Relaxed structures from a DFT study of interstitial C in SiGe (F-43m); an ordered alloy

They can include metastable forms, forms that only their symmetry keeps from distorting, and reference structures, such as a clean host or a free molecule. Many lattices were held, and may come from another functional. Learned potentials proposed many of the starting structures, and made any amorphous part.

A supercell with the defect (1 C, 32 Ge and 32 Si atoms, charge +1, net moment 1 μB), relaxed in r2SCAN:
65
Lattice="-0.0001 0 -11.0936 11.0935 0 0.0001 0 -11.0935 0" pbc="T T T"
Ge 8.283 -8.284 -11.063
Ge 5.548 -5.548 -11.086
Ge 2.816 -2.816 -11.067
Si 1.391 -9.698 -9.739
Si 6.87 -9.678 -9.726
Si 4.159 -6.932 -9.701
Si 9.677 -6.87 -9.727
Si 1.411 -4.217 -9.728
Si 6.932 -4.159 -9.7
Si 4.218 -1.411 -9.73
Si 9.698 -1.392 -9.74
Ge 2.848 -11.077 -8.419
Ge 0.018 -8.243 -8.413
Ge 11.077 -2.845 -8.416
Ge 8.244 -0.018 -8.413
Ge 5.516 -8.318 -8.29
Ge 2.778 -5.573 -8.291
Ge 8.318 -5.515 -8.29
Ge 5.573 -2.777 -8.291
Si 9.559 -9.559 -7.152
Si 1.525 -1.523 -7.164
Si 4.131 -9.726 -6.913
Si 1.375 -6.959 -6.912
Si 6.927 -6.927 -6.93
Si 4.162 -4.163 -6.926
Si 9.726 -4.13 -6.912
Si 6.958 -1.376 -6.912
Ge 0 -11.086 -6.302
Ge 2.637 -8.457 -5.506
Ge 8.312 -8.312 -5.528
Ge 0.001 -5.548 -5.544
Ge 5.547 -5.547 -5.536
Ge 2.774 -2.774 -5.53
Ge 8.456 -2.639 -5.505
Ge 5.548 -0.001 -5.544
C 0.003 -0.003 -4.428
Si 6.93 -9.714 -4.156
Si 4.11 -6.988 -4.178
Si 9.714 -6.931 -4.156
Si 1.383 -4.166 -4.158
Si 6.988 -4.111 -4.177
Si 4.166 -1.384 -4.158
Si 1.246 -9.847 -3.915
Si 9.845 -1.246 -3.916
Ge 5.544 -8.316 -2.784
Ge 2.782 -5.557 -2.785
Ge 8.317 -5.545 -2.783
Ge 5.556 -2.782 -2.785
Ge 8.278 -11.049 -2.689
Ge 11.049 -8.278 -2.689
Ge 0.049 -2.825 -2.691
Ge 2.826 -0.049 -2.691
Si 4.178 -9.693 -1.38
Si 1.393 -6.911 -1.38
Si 6.921 -6.921 -1.399
Si 4.176 -4.177 -1.404
Si 9.693 -4.177 -1.38
Si 6.911 -1.393 -1.381
Si 9.673 -9.673 -1.319
Si 1.422 -1.422 -1.323
Ge 2.784 -8.307 -0.01
Ge 0.005 -5.545 -0.016
Ge 8.307 -2.784 -0.01
Ge 0.002 -0.002 -0.005
Ge 5.547 -0.004 -0.016

A supercell with the defect (1 C, 32 Ge and 32 Si atoms, charge +1, net moment 1 μB), relaxed in HSE06:
65
Lattice="-0.0001 0 -11.0936 11.0935 0 0.0001 0 -11.0935 0" pbc="T T T"
Ge 8.284 -8.284 -11.062
Ge 5.548 -5.548 -11.086
Ge 2.816 -2.815 -11.068
Si 1.39 -9.699 -9.738
Si 6.87 -9.678 -9.726
Si 4.159 -6.932 -9.701
Si 9.677 -6.869 -9.727
Si 1.411 -4.217 -9.729
Si 6.932 -4.159 -9.701
Si 4.218 -1.411 -9.731
Si 9.699 -1.39 -9.739
Ge 2.849 -11.077 -8.418
Ge 0.017 -8.244 -8.412
Ge 11.077 -2.847 -8.417
Ge 8.244 -0.017 -8.412
Ge 5.517 -8.318 -8.289
Ge 2.778 -5.573 -8.291
Ge 8.318 -5.516 -8.289
Ge 5.573 -2.777 -8.291
Si 9.556 -9.556 -7.153
Si 1.532 -1.529 -7.167
Si 4.13 -9.725 -6.913
Si 1.375 -6.958 -6.913
Si 6.927 -6.927 -6.93
Si 4.162 -4.163 -6.927
Si 9.725 -4.13 -6.913
Si 6.958 -1.375 -6.913
Ge 0 -11.09 -6.306
Ge 2.636 -8.458 -5.507
Ge 8.311 -8.312 -5.525
Ge 0.001 -5.549 -5.544
Ge 5.547 -5.548 -5.535
Ge 2.777 -2.777 -5.527
Ge 8.457 -2.637 -5.506
Ge 5.549 -0.001 -5.544
C 0.004 -0.004 -4.439
Si 6.929 -9.713 -4.155
Si 4.108 -6.988 -4.178
Si 9.713 -6.929 -4.156
Si 1.383 -4.166 -4.158
Si 6.988 -4.109 -4.178
Si 4.167 -1.383 -4.158
Si 1.245 -9.845 -3.916
Si 9.844 -1.246 -3.916
Ge 5.543 -8.316 -2.782
Ge 2.781 -5.557 -2.784
Ge 8.317 -5.543 -2.782
Ge 5.557 -2.781 -2.784
Ge 8.278 -11.048 -2.689
Ge 11.049 -8.278 -2.689
Ge 0.049 -2.825 -2.692
Ge 2.826 -0.049 -2.692
Si 4.176 -9.693 -1.38
Si 1.393 -6.912 -1.38
Si 6.92 -6.92 -1.399
Si 4.176 -4.176 -1.404
Si 9.693 -4.176 -1.38
Si 6.912 -1.393 -1.38
Si 9.673 -9.672 -1.32
Si 1.422 -1.421 -1.325
Ge 2.783 -8.309 -0.008
Ge 0.004 -5.546 -0.016
Ge 8.308 -2.783 -0.008
Ge 0.002 -0.002 -0.005
Ge 5.547 -0.004 -0.016

A supercell with the defect (1 C, 32 Ge and 32 Si atoms, charge +1, net moment 1 μB), relaxed in PBEsol:
65
Lattice="-0.0001 0 -11.0936 11.0935 0 0.0001 0 -11.0935 0" pbc="T T T"
Ge 8.283 -8.284 -11.064
Ge 5.549 -5.549 -11.086
Ge 2.819 -2.819 -11.07
Si 1.389 -9.701 -9.736
Si 6.869 -9.675 -9.725
Si 4.158 -6.931 -9.701
Si 9.674 -6.869 -9.726
Si 1.413 -4.218 -9.729
Si 6.931 -4.158 -9.701
Si 4.22 -1.413 -9.732
Si 9.701 -1.389 -9.737
Ge 2.851 -11.076 -8.421
Ge 0.02 -8.241 -8.413
Ge 11.077 -2.847 -8.418
Ge 8.242 -0.021 -8.413
Ge 5.513 -8.317 -8.288
Ge 2.778 -5.572 -8.289
Ge 8.318 -5.512 -8.289
Ge 5.572 -2.777 -8.289
Si 9.551 -9.551 -7.154
Si 1.531 -1.527 -7.168
Si 4.129 -9.726 -6.912
Si 1.378 -6.959 -6.911
Si 6.926 -6.925 -6.932
Si 4.159 -4.159 -6.925
Si 9.726 -4.128 -6.911
Si 6.959 -1.378 -6.911
Ge 11.091 -11.084 -6.302
Ge 2.629 -8.465 -5.503
Ge 8.307 -8.308 -5.525
Ge 0.001 -5.548 -5.545
Ge 5.546 -5.546 -5.536
Ge 2.772 -2.772 -5.525
Ge 8.462 -2.631 -5.502
Ge 5.549 -0.001 -5.545
C 0.006 -0.007 -4.424
Si 6.929 -9.714 -4.156
Si 4.107 -6.992 -4.184
Si 9.714 -6.929 -4.157
Si 1.383 -4.168 -4.158
Si 6.991 -4.108 -4.182
Si 4.168 -1.383 -4.158
Si 1.242 -9.855 -3.916
Si 9.853 -1.242 -3.918
Ge 5.544 -8.314 -2.784
Ge 2.783 -5.559 -2.788
Ge 8.316 -5.544 -2.784
Ge 5.558 -2.784 -2.787
Ge 8.277 -11.048 -2.691
Ge 11.048 -8.277 -2.691
Ge 0.049 -2.83 -2.69
Ge 2.833 -0.048 -2.69
Si 4.18 -9.688 -1.378
Si 1.393 -6.911 -1.382
Si 6.921 -6.921 -1.4
Si 4.179 -4.179 -1.408
Si 9.689 -4.178 -1.378
Si 6.911 -1.393 -1.382
Si 9.676 -9.676 -1.321
Si 1.424 -1.423 -1.326
Ge 2.782 -8.307 -0.007
Ge 0.005 -5.546 -0.015
Ge 8.307 -2.782 -0.007
Ge 0.004 -0.003 -0.007
Ge 5.548 -0.005 -0.016

A supercell with the defect (1 C, 32 Ge and 32 Si atoms, charge +1, net moment 1 μB), relaxed in RPBE:
65
Lattice="-0.0001 0 -11.0936 11.0935 0 0.0001 0 -11.0935 0" pbc="T T T"
Ge 8.282 -8.282 -11.063
Ge 5.548 -5.548 -11.086
Ge 2.819 -2.82 -11.068
Si 1.389 -9.701 -9.736
Si 6.867 -9.674 -9.725
Si 4.159 -6.931 -9.7
Si 9.673 -6.867 -9.726
Si 1.414 -4.221 -9.728
Si 6.931 -4.158 -9.7
Si 4.222 -1.414 -9.73
Si 9.701 -1.389 -9.737
Ge 2.853 -11.075 -8.422
Ge 0.019 -8.24 -8.413
Ge 11.076 -2.849 -8.419
Ge 8.241 -0.02 -8.414
Ge 5.513 -8.315 -8.286
Ge 2.779 -5.573 -8.287
Ge 8.317 -5.512 -8.286
Ge 5.573 -2.778 -8.287
Si 9.549 -9.549 -7.156
Si 1.535 -1.531 -7.172
Si 4.128 -9.725 -6.91
Si 1.378 -6.96 -6.909
Si 6.927 -6.926 -6.928
Si 4.16 -4.16 -6.923
Si 9.726 -4.127 -6.91
Si 6.96 -1.378 -6.909
Ge -0.001 -11.086 -6.314
Ge 2.628 -8.466 -5.502
Ge 8.309 -8.309 -5.522
Ge 0.001 -5.548 -5.546
Ge 5.546 -5.547 -5.533
Ge 2.772 -2.772 -5.524
Ge 8.463 -2.631 -5.501
Ge 5.549 -0.001 -5.546
C 0.006 -0.008 -4.427
Si 6.928 -9.715 -4.155
Si 4.105 -6.993 -4.186
Si 9.715 -6.928 -4.156
Si 1.383 -4.168 -4.158
Si 6.992 -4.107 -4.184
Si 4.168 -1.383 -4.158
Si 1.244 -9.852 -3.919
Si 9.848 -1.246 -3.92
Ge 5.543 -8.313 -2.785
Ge 2.784 -5.559 -2.788
Ge 8.315 -5.543 -2.785
Ge 5.559 -2.784 -2.788
Ge 8.276 -11.048 -2.691
Ge 11.048 -8.276 -2.691
Ge 0.048 -2.831 -2.69
Ge 2.832 -0.048 -2.689
Si 4.179 -9.688 -1.378
Si 1.395 -6.911 -1.382
Si 6.92 -6.92 -1.401
Si 4.179 -4.179 -1.408
Si 9.688 -4.178 -1.378
Si 6.911 -1.395 -1.382
Si 9.674 -9.674 -1.32
Si 1.425 -1.424 -1.325
Ge 2.782 -8.307 -0.006
Ge 0.004 -5.546 -0.017
Ge 8.307 -2.781 -0.006
Ge 0.004 -0.003 -0.008
Ge 5.548 -0.004 -0.017
